Relaxed point defects in V2SiO4 (Imma)

Each is one defect in a periodic cell, named by the atoms that it adds and removes. Nearby atoms may have rearranged, and its site needn't be the most stable one. Unless it was free, the lattice is the bulk crystal's, which may come from another functional.

One Si vacancy (O64Si15V32, net moment 1.5 μB), relaxed in r2SCAN:
111
Lattice="-5.8261 0 -8.3817 0 0 16.7634 0 11.5769 0" pbc="T T T"
V -5.803 8.691 -8.177
O -5.81 2.87 -6.504
V -4.381 4.431 -6.281
V -4.341 1.449 -6.22
O -5.788 11.418 -6.219
O -5.805 8.724 -5.967
Si -5.793 10.199 -5.12
O -4.17 1.363 -4.395
V -2.984 5.77 -4.176
O -4.485 7.248 -4.239
O -4.448 10.159 -4.206
O -4.529 4.357 -4.149
V -2.929 2.919 -4.048
O -2.888 8.706 -2.289
V -4.345 7.159 -2.095
V -4.395 10.133 -2.064
O -2.924 0.173 -2.038
O -2.882 5.59 -2.038
O -5.793 8.679 -1.866
O -2.889 2.893 -1.809
O -5.766 11.398 -1.819
Si -2.951 1.428 -1.002
Si -2.883 4.351 -0.978
V -5.821 2.916 -0.212
O -1.595 1.435 -0.066
O -1.532 4.362 -0.051
V -0.024 0.038 0.025
O -4.269 1.424 -0.038
O -4.218 4.353 -0.04
V -5.757 5.787 -0.03
O -4.216 7.232 0.058
O -1.528 7.216 0.061
O -4.25 10.15 0.1
O -1.549 10.161 0.079
V -5.803 8.674 0.199
Si -2.874 7.217 0.982
Si -2.897 10.159 1.002
O -2.878 8.684 1.812
O -5.809 2.898 1.896
V -4.38 1.431 2.088
V -1.431 1.426 2.106
V -4.368 4.423 2.094
V -1.438 4.35 2.116
O -2.892 5.991 2.053
O -0.002 6.016 2.145
O -2.895 11.393 2.073
O -5.798 11.373 2.202
O -2.936 2.903 2.266
O -5.82 8.674 2.4
Si -0.004 7.241 3.223
Si -5.805 10.126 3.244
O -1.655 1.448 3.981
V -2.907 8.665 4.015
O -4.504 7.218 4.145
O -1.358 7.222 4.131
O -4.443 1.416 4.242
V -2.953 5.794 4.2
O -4.463 10.12 4.166
O -1.325 10.13 4.153
V -2.851 2.88 4.341
O -4.477 4.347 4.254
O -1.37 4.374 4.253
V -2.873 11.523 4.251
Si -5.795 1.432 5.162
Si -0.021 4.312 5.245
O -5.813 2.894 5.991
O -2.96 8.645 6.071
O -5.794 0.21 6.247
O -0.018 3.071 6.21
O -0.005 5.696 6.202
O -2.9 5.596 6.338
V -4.381 7.143 6.295
V -1.44 7.251 6.278
V -4.335 10.144 6.289
V -1.488 10.167 6.295
O -2.919 0.196 6.351
O -5.795 8.706 6.516
O -2.92 2.899 6.566
Si -2.894 1.443 7.397
Si -2.882 4.359 7.399
V -5.823 2.871 8.2
O -4.248 1.431 8.33
O -1.562 1.453 8.333
O -4.237 4.336 8.322
O -1.551 4.388 8.34
V -0.019 0.013 8.428
V -5.754 5.789 8.388
O -4.227 7.235 8.438
O -1.537 7.215 8.441
O -4.255 10.177 8.438
O -1.555 10.133 8.46
Si -2.882 7.215 9.361
Si -2.908 10.151 9.367
O -2.906 8.684 10.187
O -2.906 5.99 10.433
O -2.888 11.377 10.433
V -1.42 1.376 10.464
V -1.457 4.346 10.479
O -0.009 5.987 10.52
O -2.916 2.881 10.608
Si -0.021 7.201 11.602
V -2.905 8.686 12.407
O -1.365 7.201 12.523
O -1.307 1.439 12.615
O -1.342 4.391 12.628
O -1.306 10.102 12.558
V -2.846 11.567 12.584
Si -0.004 4.364 13.55
O -0.006 5.58 14.633
V -1.443 7.247 14.672
V -1.432 10.214 14.686
